Relaxed structures from a DFT study of F on C's site next to Ge on Si's site in SiC (P63mc); 4H polytype

They can include metastable forms, forms that only their symmetry keeps from distorting, and reference structures, such as a clean host or a free molecule. Many lattices were held, and may come from another functional. Learned potentials proposed many of the starting structures, and made any amorphous part.

A supercell with the defect (47 C, 1 F, 1 Ge and 47 Si atoms, charge +3), relaxed in r2SCAN:
96
Lattice="9.2337 5.3311 0 -9.2337 5.3311 0 0 5.3311 10.0772" pbc="T T T"
Si 1.543 2.672 0.015
Si -6.12 5.319 0.009
Si 3.041 5.319 0.01
Si -3.077 5.35 0.006
Si -0.001 5.351 0.005
Si -4.645 7.977 0.01
Si -1.539 7.988 0.017
Si 1.568 7.979 0.01
Si 4.613 8.004 0.015
Si -1.538 2.86 0.072
Si 5.876 5.18 0.117
Si 0.276 10.514 0.115
C -1.539 2.659 1.892
C 1.542 2.664 1.89
C -6.154 5.329 1.891
C -3.079 5.33 1.89
C 0.001 5.33 1.89
C 3.076 5.33 1.891
C 6.156 5.335 1.897
C -4.62 7.995 1.891
C -1.539 7.995 1.89
C 1.541 7.995 1.891
C 4.614 7.995 1.891
C 0 10.667 1.898
Si 0.016 1.791 2.531
Si -4.618 4.441 2.521
Si 1.541 4.441 2.52
Si 4.588 4.425 2.55
Si -1.538 4.46 2.53
Si -6.155 7.104 2.53
Si -3.082 7.106 2.52
Si 0.005 7.106 2.52
Si 3.078 7.104 2.53
Si 6.141 7.123 2.531
Si -1.538 9.758 2.518
Si 1.569 9.756 2.55
C -1.538 4.441 4.416
C 1.553 4.435 4.408
C -6.153 7.106 4.417
C -3.078 7.109 4.412
C 0.002 7.109 4.412
C 3.077 7.106 4.417
C 6.157 7.111 4.413
C -4.613 9.773 4.423
C -1.538 9.792 4.399
C 1.537 9.773 4.423
C 4.605 9.766 4.409
C 0.001 12.442 4.413
Si -3.098 5.323 4.986
Si 0.022 5.322 4.986
Si 3.082 5.334 5.039
Si -7.689 7.993 5.037
Si -4.62 7.996 5.039
Si -1.538 8.022 4.983
Si 1.543 7.996 5.039
Si 4.612 7.993 5.037
Si 7.695 7.994 5.037
Si -3.079 10.671 5.037
Si 0.002 10.671 5.037
Si 3.075 10.665 5.039
C 0.068 5.294 6.909
C -4.616 7.996 6.931
C 1.537 7.995 6.932
C 4.61 7.992 6.927
C -1.54 8.079 6.903
C 6.088 10.627 6.913
C -6.146 10.659 6.927
C -3.078 10.672 6.925
C -0.001 10.673 6.925
C 3.068 10.659 6.927
C -1.54 13.331 6.932
C 1.545 13.323 6.926
Ge -1.538 6.226 7.235
Si 1.57 6.226 7.541
Si -3.099 8.91 7.545
Si 0.019 8.911 7.544
Si 6.144 8.861 7.54
Si -4.617 11.553 7.545
Si 1.536 11.553 7.545
Si 4.584 11.557 7.542
Si 0.01 14.192 7.54
Si -6.156 8.887 7.552
Si 3.076 8.886 7.552
Si -1.54 11.553 7.554
C 1.545 6.228 9.443
C -3.079 8.88 9.446
C 0 8.881 9.446
C 6.165 8.891 9.444
C -4.613 11.553 9.444
C 1.532 11.555 9.444
C 4.61 11.559 9.444
C -0.011 14.224 9.444
C -6.149 8.884 9.451
C 3.07 8.884 9.451
C -1.54 11.559 9.452
F -1.531 6.413 9.585

A supercell with the defect (47 C, 1 F, 1 Ge and 47 Si atoms, charge +3), relaxed in HSE06:
96
Lattice="9.2337 5.3311 0 -9.2337 5.3311 0 0 5.3311 10.0772" pbc="T T T"
Si 1.544 2.673 0.014
Si -6.12 5.32 0.008
Si 3.041 5.32 0.009
Si -3.077 5.35 0.005
Si -0.001 5.351 0.005
Si -4.645 7.977 0.009
Si -1.539 7.988 0.017
Si 1.567 7.979 0.009
Si 4.612 8.004 0.015
Si -1.538 2.86 0.073
Si 5.873 5.18 0.118
Si 0.278 10.514 0.116
C -1.539 2.659 1.894
C 1.542 2.664 1.89
C -6.155 5.329 1.89
C -3.079 5.33 1.89
C 0.001 5.33 1.89
C 3.076 5.33 1.89
C 6.156 5.335 1.899
C -4.619 7.995 1.891
C -1.539 7.995 1.891
C 1.541 7.995 1.891
C 4.614 7.995 1.89
C 0 10.667 1.899
Si 0.016 1.792 2.532
Si -4.618 4.441 2.52
Si 1.541 4.44 2.52
Si -1.538 4.46 2.531
Si -6.155 7.103 2.529
Si -3.082 7.106 2.52
Si 0.005 7.106 2.52
Si 3.078 7.104 2.53
Si 6.141 7.123 2.532
Si -1.538 9.759 2.519
Si 1.569 9.756 2.55
Si 4.588 4.425 2.55
C -1.538 4.441 4.417
C 1.554 4.434 4.408
C -6.153 7.105 4.417
C -3.077 7.109 4.413
C 0.002 7.109 4.413
C 3.077 7.105 4.417
C 6.156 7.111 4.413
C -4.613 9.773 4.423
C -1.538 9.793 4.399
C 1.537 9.773 4.424
C 4.604 9.766 4.409
C 0.001 12.442 4.413
Si -3.1 5.322 4.986
Si 0.024 5.321 4.985
Si 3.082 5.333 5.039
Si -7.689 7.993 5.036
Si -4.62 7.995 5.039
Si -1.538 8.023 4.982
Si 1.543 7.995 5.039
Si 4.612 7.993 5.037
Si 7.695 7.994 5.037
Si -3.079 10.671 5.037
Si 0.002 10.671 5.037
Si 3.074 10.664 5.039
C 0.066 5.295 6.91
C -4.616 7.996 6.932
C 1.537 7.995 6.932
C 4.609 7.992 6.927
C -1.539 8.078 6.904
C 6.09 10.628 6.914
C -6.146 10.659 6.926
C -3.078 10.673 6.925
C -0.001 10.673 6.925
C 3.068 10.659 6.927
C -1.54 13.332 6.933
C 1.546 13.323 6.926
Ge -1.538 6.227 7.225
Si 1.57 6.225 7.541
Si -3.099 8.911 7.545
Si 0.019 8.911 7.544
Si 6.143 8.861 7.54
Si -4.617 11.553 7.545
Si 1.536 11.553 7.545
Si 4.584 11.557 7.541
Si 0.011 14.192 7.54
Si -6.156 8.886 7.551
Si 3.076 8.886 7.552
Si -1.54 11.553 7.554
C 1.546 6.228 9.443
C -3.079 8.88 9.446
C 0 8.882 9.446
C 6.165 8.891 9.444
C -4.612 11.553 9.444
C 1.532 11.555 9.444
C 4.609 11.559 9.444
C -0.01 14.224 9.444
C -6.15 8.885 9.451
C 3.071 8.885 9.451
C -1.54 11.559 9.452
F -1.531 6.412 9.586

A supercell with the defect (47 C, 1 F, 1 Ge and 47 Si atoms, charge +3), relaxed in PBEsol:
96
Lattice="9.2337 5.3311 0 -9.2337 5.3311 0 0 5.3311 10.0772" pbc="T T T"
Si 1.548 2.672 0.014
Si -6.129 5.321 0.008
Si 3.049 5.321 0.009
Si -3.078 5.353 0.007
Si 0.002 5.354 0.006
Si -4.64 7.981 0.009
Si -1.539 7.987 0.016
Si 1.562 7.985 0.008
Si 4.608 8.004 0.015
Si -1.538 2.892 0.087
Si 5.905 5.194 0.108
Si 0.24 10.532 0.103
C -1.539 2.657 1.899
C 1.543 2.665 1.89
C -6.157 5.332 1.89
C -3.08 5.33 1.891
C 0.001 5.33 1.891
C 3.078 5.332 1.89
C 6.158 5.336 1.902
C -4.618 7.996 1.89
C -1.539 7.995 1.892
C 1.54 7.997 1.891
C 4.613 7.997 1.891
C -0.003 10.668 1.901
Si 0.018 1.79 2.534
Si -4.62 4.442 2.521
Si 1.543 4.441 2.52
Si 4.591 4.427 2.547
Si -1.539 4.464 2.534
Si -6.154 7.105 2.529
Si -3.082 7.108 2.521
Si 0.005 7.108 2.521
Si 3.076 7.106 2.529
Si 6.138 7.121 2.534
Si -1.538 9.759 2.522
Si 1.564 9.759 2.546
C -1.538 4.441 4.418
C 1.555 4.434 4.408
C -6.153 7.106 4.416
C -3.078 7.11 4.413
C 0.002 7.109 4.413
C 3.077 7.106 4.416
C 6.156 7.112 4.414
C -4.612 9.774 4.422
C -1.538 9.793 4.403
C 1.536 9.774 4.422
C 4.604 9.766 4.409
C 0.002 12.443 4.414
Si -3.099 5.323 4.988
Si 0.023 5.322 4.987
Si 3.083 5.334 5.038
Si -7.688 7.994 5.037
Si -4.62 7.997 5.038
Si -1.538 8.02 4.984
Si 1.543 7.997 5.038
Si 4.611 7.993 5.037
Si 7.695 7.993 5.038
Si -3.079 10.671 5.038
Si 0.003 10.671 5.038
Si 3.074 10.665 5.039
C 0.068 5.293 6.909
C -4.617 7.997 6.931
C 1.537 7.997 6.931
C 4.608 7.992 6.926
C -1.539 8.077 6.908
C 6.089 10.626 6.914
C -6.146 10.659 6.925
C -3.078 10.673 6.925
C -0.001 10.674 6.925
C 3.068 10.659 6.926
C -1.54 13.33 6.931
C 1.546 13.323 6.926
Ge -1.538 6.223 7.235
Si 1.57 6.227 7.541
Si -3.1 8.91 7.542
Si 0.02 8.912 7.542
Si 6.143 8.859 7.541
Si -4.618 11.553 7.545
Si 1.537 11.554 7.545
Si 4.584 11.559 7.541
Si 0.01 14.19 7.54
Si -6.157 8.888 7.551
Si 3.077 8.887 7.552
Si -1.54 11.553 7.554
C 1.54 6.231 9.441
C -6.153 8.886 9.45
C -3.082 8.877 9.444
C 0.004 8.88 9.444
C 3.073 8.886 9.45
C 6.166 8.888 9.443
C -4.616 11.552 9.444
C 1.535 11.556 9.444
C 4.614 11.562 9.442
C -0.012 14.222 9.443
C -1.54 11.557 9.451
F -1.522 6.302 9.598

A supercell with the defect (47 C, 1 F, 1 Ge and 47 Si atoms, charge +3), relaxed in RPBE:
96
Lattice="9.2337 5.3311 0 -9.2337 5.3311 0 0 5.3311 10.0772" pbc="T T T"
Si 1.549 2.671 0.015
Si -6.134 5.321 0.008
Si 3.054 5.321 0.009
Si -3.081 5.359 0.008
Si 0.004 5.36 0.007
Si -4.639 7.982 0.008
Si -1.538 7.988 0.016
Si 1.561 7.985 0.008
Si 4.607 8.003 0.016
Si -1.538 2.934 0.102
Si 5.917 5.196 0.104
Si 0.227 10.534 0.099
C -1.539 2.658 1.902
C 1.543 2.665 1.89
C -6.157 5.332 1.89
C -3.081 5.332 1.892
C 0.002 5.332 1.891
C 3.078 5.333 1.89
C 6.158 5.336 1.901
C -4.618 7.997 1.891
C -1.539 7.995 1.893
C 1.54 7.997 1.891
C 4.613 7.997 1.891
C -0.003 10.668 1.901
Si 0.02 1.789 2.534
Si -4.621 4.442 2.52
Si 1.544 4.442 2.52
Si 4.593 4.429 2.546
Si -1.538 4.469 2.537
Si -6.153 7.105 2.529
Si -3.082 7.11 2.522
Si 0.006 7.11 2.522
Si 3.076 7.106 2.529
Si 6.137 7.121 2.534
Si -1.538 9.76 2.523
Si 1.563 9.761 2.545
C -1.538 4.441 4.42
C 1.556 4.434 4.406
C -6.152 7.106 4.416
C -3.078 7.11 4.414
C 0.002 7.109 4.414
C 3.076 7.106 4.417
C 6.156 7.112 4.414
C -4.612 9.774 4.422
C -1.538 9.793 4.404
C 1.536 9.774 4.422
C 4.603 9.766 4.408
C 0.002 12.443 4.414
Si -3.101 5.323 4.988
Si 0.025 5.321 4.987
Si 3.083 5.334 5.038
Si -7.688 7.994 5.037
Si -4.62 7.998 5.038
Si -1.538 8.02 4.985
Si 1.543 7.998 5.038
Si 4.611 7.993 5.037
Si 7.695 7.993 5.038
Si -3.08 10.671 5.038
Si 0.003 10.672 5.038
Si 3.074 10.665 5.038
C 0.073 5.289 6.907
C -4.616 7.997 6.931
C 1.537 7.997 6.932
C 4.608 7.991 6.926
C -1.54 8.083 6.909
C 6.083 10.623 6.911
C -6.146 10.659 6.926
C -3.079 10.674 6.926
C 0 10.675 6.926
C 3.068 10.659 6.927
C -1.54 13.331 6.931
C 1.547 13.322 6.925
Ge -1.538 6.222 7.235
Si 1.57 6.227 7.542
Si -3.1 8.913 7.541
Si 0.02 8.913 7.541
Si 6.142 8.857 7.542
Si -4.619 11.553 7.545
Si 1.538 11.554 7.545
Si 4.584 11.558 7.542
Si 0.011 14.188 7.541
Si -6.157 8.888 7.552
Si 3.077 8.887 7.552
Si -1.54 11.554 7.553
C 1.535 6.231 9.441
C -6.153 8.886 9.45
C -3.084 8.879 9.443
C 0.006 8.881 9.443
C 3.073 8.886 9.45
C 6.164 8.886 9.443
C -4.619 11.553 9.444
C 1.539 11.556 9.444
C 4.62 11.562 9.442
C -0.01 14.219 9.443
C -1.54 11.558 9.451
F -1.522 6.22 9.594
